Relaxed structures: Pm-3n W(111) on R-3m Ba2NF(0001)

2 cells of W(111) on 6 of Ba2NF(0001), with [10-1] along [1-100]; the film is strained by −3.3% and −3.3% in the plane and +3.3% along its normal. The learned potential PET-MAD placed the film on the substrate, for up to three pairs of terminations. DFT then relaxed up to 6 Å on each side of the interface, with the rest of the substrate held and the rest of the film rigid, and the same atoms of each slab alone.

The interface (Ba48F24N24W64), relaxed in r2SCAN+rVV10:
160
Lattice="-5.9652 -3.444 0 5.9652 -10.332 0 0 0 51.84" pbc="T T F"
F 3.957 -11.487 6.753
F 1.969 -8.043 6.753
F -0.02 -4.599 6.753
Ba 3.915 -9.222 8.014
Ba 1.927 -5.778 8.014
Ba -0.062 -2.334 8.014
Ba 0.038 -9.168 8.107
Ba -1.95 -5.724 8.107
Ba -3.938 -2.28 8.107
N 1.975 -10.335 9.498
N -0.014 -6.891 9.498
N -2.002 -3.446 9.498
N 5.955 -10.326 9.73
N 3.967 -6.882 9.73
N 1.979 -3.438 9.73
Ba -0.024 -11.489 11.114
Ba 4.005 -11.459 11.072
Ba -2.013 -8.046 11.114
Ba 2.016 -8.015 11.072
Ba -4.001 -4.602 11.114
Ba 0.028 -4.571 11.072
F 0 -9.184 12.975
F 3.977 -9.184 12.975
F -1.988 -5.74 12.975
F 1.988 -5.74 12.975
F -3.977 -2.296 12.975
F 0 -2.296 12.975
Ba 1.988 -10.332 14.757
Ba 0 -6.888 14.757
Ba 3.977 -6.888 14.757
Ba -1.988 -3.444 14.757
Ba 1.988 -3.444 14.757
Ba 0 0 14.757
N 0 -11.48 16.259
N -1.988 -8.036 16.259
N 1.988 -8.036 16.259
N -3.977 -4.592 16.259
N 0 -4.592 16.259
N -1.988 -1.148 16.259
Ba 0 -9.184 17.762
Ba 3.977 -9.184 17.762
Ba -1.988 -5.74 17.762
Ba 1.988 -5.74 17.762
Ba -3.977 -2.296 17.762
Ba 0 -2.296 17.762
F 1.988 -10.332 19.544
F 0 -6.888 19.544
F 3.977 -6.888 19.544
F -1.988 -3.444 19.544
F 1.988 -3.444 19.544
F 0 0 19.544
Ba 0 -11.48 21.327
Ba -1.988 -8.036 21.327
Ba 1.988 -8.036 21.327
Ba -3.977 -4.592 21.327
Ba 0 -4.592 21.327
Ba -1.988 -1.148 21.327
N 0 -9.184 22.829
N 3.977 -9.184 22.829
N -1.988 -5.74 22.829
N 1.988 -5.74 22.829
N -3.977 -2.296 22.829
N 0 -2.296 22.829
Ba 1.988 -10.332 24.331
Ba 0 -6.888 24.331
Ba 3.977 -6.888 24.331
Ba -1.988 -3.444 24.331
Ba 1.988 -3.444 24.331
Ba 0 0 24.331
F 0 -11.48 26.114
F -1.988 -8.036 26.114
F 1.988 -8.036 26.114
F -3.977 -4.592 26.114
F 0 -4.592 26.114
F -1.988 -1.148 26.114
Ba -0.007 -9.178 27.898
Ba 3.966 -9.196 27.944
Ba -1.996 -5.756 27.876
Ba -4.005 -2.311 27.852
Ba -0.01 -2.308 27.914
Ba 1.976 -5.747 27.96
N -1.989 -3.443 29.242
N 1.985 -10.333 29.305
N 0.018 -6.883 29.287
N 3.975 -6.902 29.527
N 1.978 -3.438 29.499
N -0.009 -0.007 29.458
Ba 0.017 -11.465 30.924
Ba -3.963 -4.585 30.914
Ba -0.085 -4.602 30.932
Ba -2.063 -1.23 30.883
Ba 1.968 -8.078 30.958
Ba -2.002 -8.035 30.959
F 3.998 -9.325 32.233
F 1.917 -5.676 32.246
F 0.044 -2.243 32.248
W 4.716 -9.346 34.13
W 1.551 -6.242 34.159
W -0.236 -1.684 34.18
W -0.244 -8.38 34.282
W -1.229 -5.881 34.271
W -4.565 -2.862 34.284
W -1.971 -10.335 34.884
W -2.033 -3.457 34.859
W 0.565 -11.16 35.59
W 3.488 -11.109 35.58
W 1.952 -8.632 35.598
W -2.514 -7.662 35.618
W -4.058 -5.235 35.592
W 0.555 -4.36 35.606
W -0.008 -6.879 36.495
W -5.956 -3.443 36.471
W -0.508 -9.494 37.147
W 3.965 -8.602 37.112
W 2.51 -6.017 37.118
W -2.029 -5.135 37.147
W -3.443 -2.554 37.133
W -0.514 -2.607 37.115
W 1.986 -10.321 37.906
W 1.98 -3.438 37.906
W -1.493 -0.863 38.649
W 0.003 -12.036 38.652
W -1.507 -7.757 38.676
W 1.501 -7.745 38.657
W -0.007 -5.155 38.66
W -4.46 -4.297 38.656
W 3.975 -6.888 39.413
W -1.987 -3.436 39.419
W 2 -12.062 40.172
W 0.485 -9.466 40.171
W 3.493 -9.455 40.172
W -2.472 -6.011 40.172
W 2 -5.175 40.172
W 0.485 -2.578 40.171
W 0.005 -13.768 40.912
W 0.005 -6.88 40.912
W -0.504 -11.197 41.678
W -1.966 -8.61 41.675
W 2.49 -7.728 41.675
W -3.475 -4.284 41.675
W -0.504 -4.309 41.678
W -1.966 -1.722 41.675
W 1.996 -10.327 42.346
W -3.969 -6.883 42.346
W 1.455 -12.862 43.198
W 4.46 -9.525 43.199
W 0.071 -8.59 43.198
W -1.505 -6.081 43.199
W 1.455 -5.974 43.198
W 0.071 -1.702 43.198
W -1.983 -10.324 43.96
W -1.983 -3.436 43.96
W 3.311 -11.291 44.617
W 0.509 -10.975 44.619
W 2.175 -8.713 44.623
W -2.654 -7.847 44.617
W -3.79 -5.269 44.623
W 0.509 -4.087 44.619
W 0.008 -13.766 45.123
W 0.008 -6.878 45.123

The strained slab of Pm-3n W(111) alone (W64), relaxed in r2SCAN+rVV10:
64
Lattice="-5.9652 -3.444 0 5.9652 -10.332 0 0 0 24" pbc="T T F"
W 4.741 -9.339 6.537
W 1.476 -6.312 6.547
W -1.224 -5.895 6.537
W -4.489 -2.868 6.547
W -0.267 -8.472 6.555
W -0.267 -1.584 6.555
W 3.966 -6.901 7.149
W -1.999 -3.457 7.149
W 0.562 -11.217 7.896
W 3.463 -11.114 7.9
W 1.925 -8.666 7.874
W -2.502 -7.67 7.9
W -4.04 -5.222 7.874
W 0.562 -4.329 7.896
W 5.956 -10.333 8.771
W -0.009 -6.889 8.771
W -0.517 -9.507 9.417
W 3.935 -8.595 9.418
W 2.511 -6.022 9.409
W -2.03 -5.151 9.418
W -3.454 -2.578 9.409
W -0.517 -2.619 9.417
W 1.975 -10.332 10.2
W 1.975 -3.444 10.2
W -0.012 -12.051 10.944
W 1.489 -7.749 10.947
W -0.012 -5.163 10.944
W -4.476 -4.305 10.947
W -1.509 -7.762 10.951
W -1.509 -0.874 10.951
W 3.967 -6.893 11.7
W -1.998 -3.449 11.7
W 1.992 -12.071 12.46
W 0.476 -9.475 12.459
W 3.485 -9.464 12.46
W -2.481 -6.02 12.46
W 1.992 -5.183 12.46
W 0.476 -2.587 12.459
W -0.003 -6.889 13.2
W -0.003 -0.001 13.2
W -0.513 -11.205 13.966
W -1.975 -8.619 13.963
W 2.481 -7.736 13.963
W -3.484 -4.292 13.963
W -0.513 -4.317 13.966
W -1.975 -1.731 13.963
W 1.987 -10.335 14.634
W 1.987 -3.447 14.634
W 1.446 -12.871 15.486
W 4.451 -9.534 15.487
W 0.063 -8.598 15.485
W -1.514 -6.09 15.487
W 1.446 -5.983 15.486
W 0.063 -1.71 15.485
W 3.974 -6.889 16.248
W -1.991 -3.445 16.248
W 3.302 -11.3 16.905
W 0.5 -10.984 16.907
W 2.166 -8.722 16.911
W -2.663 -7.856 16.905
W -3.799 -5.278 16.911
W 0.5 -4.096 16.907
W 0 -6.887 17.411
W 0 0.001 17.411

The interface (Ba48F24N24W64), relaxed in r2SCAN+rVV10:
160
Lattice="-5.9652 -3.444 0 5.9652 -10.332 0 0 0 51.2" pbc="T T F"
F 3.957 -11.487 6.59
F 1.969 -8.043 6.59
F -0.02 -4.599 6.59
Ba 0.038 -9.168 7.944
Ba 3.915 -9.222 7.851
Ba 1.927 -5.778 7.851
Ba -1.95 -5.724 7.944
Ba -3.938 -2.28 7.944
Ba -0.062 -2.334 7.851
N 1.975 -10.335 9.335
N -0.014 -6.891 9.335
N -2.002 -3.446 9.335
N 5.955 -10.326 9.567
N 3.967 -6.882 9.567
N 1.979 -3.438 9.567
Ba 4.005 -11.459 10.909
Ba 2.016 -8.015 10.909
Ba 0.028 -4.571 10.909
Ba -0.024 -11.489 10.951
Ba -2.013 -8.046 10.951
Ba -4.001 -4.602 10.951
F 0 -9.184 12.812
F 3.977 -9.184 12.812
F -1.988 -5.74 12.812
F 1.988 -5.74 12.812
F -3.977 -2.296 12.812
F 0 -2.296 12.812
Ba 1.988 -10.332 14.594
Ba 0 -6.888 14.594
Ba 3.977 -6.888 14.594
Ba -1.988 -3.444 14.594
Ba 1.988 -3.444 14.594
Ba 0 0 14.594
N 0 -11.48 16.096
N -1.988 -8.036 16.096
N 1.988 -8.036 16.096
N -3.977 -4.592 16.096
N 0 -4.592 16.096
N -1.988 -1.148 16.096
Ba 0 -9.184 17.599
Ba 3.977 -9.184 17.599
Ba -1.988 -5.74 17.599
Ba 1.988 -5.74 17.599
Ba -3.977 -2.296 17.599
Ba 0 -2.296 17.599
F 1.988 -10.332 19.381
F 0 -6.888 19.381
F 3.977 -6.888 19.381
F -1.988 -3.444 19.381
F 1.988 -3.444 19.381
F 0 0 19.381
Ba 0 -11.48 21.164
Ba -1.988 -8.036 21.164
Ba 1.988 -8.036 21.164
Ba -3.977 -4.592 21.164
Ba 0 -4.592 21.164
Ba -1.988 -1.148 21.164
N 0 -9.184 22.666
N 3.977 -9.184 22.666
N -1.988 -5.74 22.666
N 1.988 -5.74 22.666
N -3.977 -2.296 22.666
N 0 -2.296 22.666
Ba 1.988 -10.332 24.168
Ba 0 -6.888 24.168
Ba 3.977 -6.888 24.168
Ba -1.988 -3.444 24.168
Ba 1.988 -3.444 24.168
Ba 0 0 24.168
F 0 -11.48 25.951
F -1.988 -8.036 25.951
F 1.988 -8.036 25.951
F -3.977 -4.592 25.951
F 0 -4.592 25.951
F -1.988 -1.148 25.951
Ba 1.976 -12.616 27.727
Ba -0.021 -9.197 27.694
Ba -1.962 -5.716 27.698
Ba 1.976 -5.731 27.733
Ba 3.976 -9.187 27.76
Ba -0.021 -2.259 27.788
N 1.998 -10.323 29.104
N -0.017 -6.84 29.125
N -1.964 -3.41 29.15
N 3.959 -6.891 29.256
N 1.973 -3.451 29.292
N 0.004 -13.744 29.369
Ba 1.9 -8.08 30.682
Ba -2.002 -8.041 30.719
Ba -3.887 -4.612 30.704
Ba -0.01 -11.476 30.795
Ba 3.867 -11.458 30.802
Ba 0.024 -4.556 30.768
F 3.898 -9.011 32.143
F 2.091 -5.902 32.172
F -0.054 -1.992 32.278
W -5.557 -3.681 33.728
W -0.105 -6.986 33.762
W 3.802 -8.71 34.184
W 2.62 -5.945 34.185
W -2.134 -5.132 34.236
W -0.359 -2.918 34.205
W -0.474 -9.745 34.312
W -3.253 -2.588 34.269
W 2.007 -10.488 34.9
W -3.915 -6.975 34.973
W -0.052 -12.235 35.594
W 1.608 -7.821 35.638
W -1.42 -7.91 35.721
W 0.024 -5.289 35.7
W -1.407 -1.081 35.687
W -4.407 -4.405 35.79
W 4.028 -7.044 36.514
W -1.938 -3.574 36.533
W 2.012 -12.17 37.196
W 0.58 -9.604 37.206
W 3.528 -9.634 37.188
W -2.427 -6.155 37.24
W 2.047 -5.294 37.221
W 0.547 -2.735 37.257
W 0.069 -7.034 37.978
W 0.037 -0.129 37.983
W -0.436 -11.338 38.726
W -1.918 -8.747 38.741
W 2.535 -7.889 38.724
W -1.94 -1.855 38.741
W -0.443 -4.463 38.754
W -3.447 -4.44 38.764
W 2.048 -10.475 39.495
W 2.048 -3.587 39.495
W 4.52 -9.608 40.263
W 0.061 -8.764 40.263
W -1.445 -6.164 40.263
W 1.561 -6.164 40.262
W -4.404 -2.72 40.262
W 0.061 -1.876 40.263
W 4.038 -7.027 40.98
W -1.927 -3.583 40.98
W 0.564 -11.3 41.744
W 3.509 -11.348 41.747
W 2.079 -8.773 41.743
W -2.457 -7.904 41.747
W -3.886 -5.329 41.743
W 0.564 -4.413 41.744
W 0.063 -7.03 42.411
W 0.063 -0.142 42.411
W -0.505 -9.573 43.261
W 4.109 -8.704 43.263
W 2.552 -6.253 43.263
W -1.856 -5.26 43.263
W -3.413 -2.809 43.263
W -0.505 -2.685 43.261
W 2.053 -10.473 44.036
W 2.053 -3.586 44.036
W 0.299 -12.331 44.616
W 4.545 -11.062 44.618
W 1.334 -8.035 44.614
W -1.42 -7.618 44.618
W 0.299 -5.443 44.616
W -4.631 -4.591 44.614

The strained slab of Pm-3n W(111) alone (W64), relaxed in r2SCAN+rVV10:
64
Lattice="-5.9652 -3.444 0 5.9652 -10.332 0 0 0 24" pbc="T T F"
W 0.022 -6.88 6.537
W -5.944 -3.436 6.537
W -0.424 -9.686 7.07
W 3.803 -8.522 7.051
W 2.65 -5.91 7.07
W -2.162 -5.078 7.051
W -0.424 -2.798 7.07
W -3.315 -2.466 7.07
W 2.027 -10.34 7.721
W -3.939 -6.896 7.721
W -0.028 -12.063 8.465
W -1.431 -7.809 8.484
W 1.543 -7.713 8.483
W -0.028 -5.175 8.465
W -4.423 -4.269 8.483
W -1.431 -0.921 8.484
W -1.959 -10.342 9.33
W -1.959 -3.455 9.33
W 2.007 -12.055 10.002
W 0.545 -9.484 10.012
W 3.509 -9.492 10.004
W -2.457 -6.048 10.004
W 2.007 -5.167 10.002
W 0.545 -2.596 10.012
W 0.029 -6.902 10.776
W -5.936 -3.458 10.776
W -0.462 -11.218 11.535
W -1.948 -8.615 11.538
W 2.498 -7.761 11.538
W -3.467 -4.317 11.538
W -0.462 -4.33 11.535
W -1.948 -1.727 11.538
W 2.026 -10.347 12.288
W -3.94 -6.903 12.288
W 4.498 -9.48 13.056
W 0.039 -8.636 13.056
W -1.467 -6.036 13.056
W 1.539 -6.036 13.055
W -4.426 -2.592 13.055
W 0.039 -1.748 13.056
W -1.95 -10.343 13.773
W -1.95 -3.455 13.773
W 0.542 -11.172 14.536
W 3.486 -11.22 14.54
W 2.057 -8.645 14.535
W -2.479 -7.776 14.54
W -3.908 -5.201 14.535
W 0.542 -4.284 14.536
W 0.041 -6.902 15.204
W -5.924 -3.458 15.204
W -0.527 -9.445 16.054
W 4.087 -8.576 16.056
W 2.53 -6.125 16.056
W -1.878 -5.132 16.056
W -3.435 -2.681 16.056
W -0.527 -2.557 16.054
W 2.031 -10.345 16.829
W -3.934 -6.901 16.829
W 0.277 -12.203 17.409
W 4.523 -10.934 17.411
W 1.312 -7.906 17.407
W -1.442 -7.49 17.411
W 0.277 -5.315 17.409
W -4.653 -4.462 17.407
